Relaxed structures: R-3m Ba2NF(10-14) on Pm-3m BaSnO3(100)

1 cell of Ba2NF(10-14) on 2 of BaSnO3(100), with [1-210] along [010]; the film is strained by +3.7% and +2.9% in the plane and −1.7% along its normal. The learned potential PET-MAD placed the film on the substrate, for up to three pairs of terminations. DFT then relaxed up to 6 Å on each side of the interface, with the rest of the substrate held and the rest of the film rigid, and the same atoms of each slab alone.

The interface (26 Ba, 8 F, 8 N, 30 O and 10 Sn atoms), relaxed in r2SCAN+rVV10:
82
Lattice="4.1233 0 0 0 8.2465 0 0 0 53.76" pbc="T T F"
O 2.059 2.06 6.824
O 2.059 6.183 6.824
Ba 0.001 4.122 6.948
Ba 0.001 8.245 6.948
O 0 2.06 8.885
Sn 2.061 2.059 8.863
O 2.062 4.122 8.885
O 0 6.183 8.885
Sn 2.061 6.183 8.863
O 2.062 8.245 8.885
O 2.061 2.062 10.934
O 2.061 6.185 10.934
Ba 4.121 4.12 10.963
Ba 4.121 8.244 10.963
O 2.062 0 12.997
O 0 2.062 12.997
Sn 2.062 2.062 12.997
O 2.062 4.123 12.997
O 0 6.185 12.997
Sn 2.062 6.185 12.997
Ba 0 0 15.059
O 2.062 2.062 15.059
Ba 0 4.123 15.059
O 2.062 6.185 15.059
O 2.062 0 17.121
O 0 2.062 17.121
Sn 2.062 2.062 17.121
O 2.062 4.123 17.121
O 0 6.185 17.121
Sn 2.062 6.185 17.121
Ba 0 0 19.182
O 2.062 2.062 19.182
Ba 0 4.123 19.182
O 2.062 6.185 19.182
O 2.062 0.003 21.246
O 2.062 4.118 21.244
O 0 6.183 21.233
Sn 2.062 6.183 21.228
O 0 2.061 21.253
Sn 2.062 2.061 21.255
Ba 0.001 0.044 23.294
O 2.062 2.064 23.336
Ba 0.001 4.072 23.301
O 2.062 6.178 23.27
O 0.001 2.039 25.268
Sn 2.062 6.181 25.285
O 2.062 4.185 25.39
O 2.062 8.177 25.38
Sn 2.062 2.061 25.473
O 0.001 6.198 25.491
Ba 0.001 0.102 27.344
Ba 0.001 4.026 27.391
F 2.063 6.218 27.505
N 2.063 2.029 27.552
Ba 2.06 2.218 30.143
F 0.014 8.222 30.11
N 0.008 4.122 30.247
Ba 2.06 5.947 30.266
F 2.056 1.975 32.96
Ba 0.002 4.265 32.957
N 2.058 6.102 32.966
Ba 4.123 7.924 32.96
Ba 2.061 1.708 35.736
F 4.118 4.005 35.736
Ba 2.064 6.295 35.733
N 4.12 8.132 35.742
Ba 0.002 0.079 38.51
N 2.058 1.916 38.519
Ba 4.123 3.738 38.512
F 2.056 6.035 38.513
Ba 2.064 2.109 41.286
N 4.12 3.946 41.295
Ba 2.061 5.768 41.288
F 4.118 8.065 41.289
Ba 4.118 4.03 44.072
Ba 4.118 7.783 44.1
F 2.065 1.803 44.166
N 2.062 5.855 44.174
N 0.017 8.098 46.622
F 0.069 3.902 46.831
Ba 2.06 6.042 46.781
Ba 2.041 1.484 46.912

The strained slab of R-3m Ba2NF(10-14) alone (16 Ba, 8 F and 8 N atoms), relaxed in r2SCAN+rVV10:
32
Lattice="4.1233 0 0 0 8.2465 0 0 0 33.6" pbc="T T F"
Ba 0.032 0.19 7.062
Ba 0.088 3.82 7.172
F 1.58 6.176 7.187
N 1.928 1.889 7.359
N 0.004 4.057 9.811
Ba 2.079 5.895 9.842
F 4.091 8.141 9.756
Ba 2.107 2.109 9.89
F 2.054 1.899 12.627
Ba 0 4.189 12.624
N 2.056 6.026 12.633
Ba 4.12 7.848 12.627
Ba 2.059 1.631 15.403
F 4.116 3.929 15.403
Ba 2.062 6.219 15.401
N 4.118 8.056 15.41
Ba 0 0.002 18.177
N 2.056 1.839 18.186
Ba 4.12 3.661 18.179
F 2.054 5.959 18.18
Ba 2.062 2.032 20.953
N 4.118 3.869 20.962
Ba 2.059 5.691 20.956
F 4.116 7.989 20.956
Ba 4.116 3.954 23.739
F 2.063 1.726 23.833
N 2.06 5.779 23.841
Ba 4.115 7.707 23.767
N 0.014 8.021 26.289
Ba 2.058 5.966 26.448
F 0.067 3.825 26.498
Ba 2.039 1.407 26.58
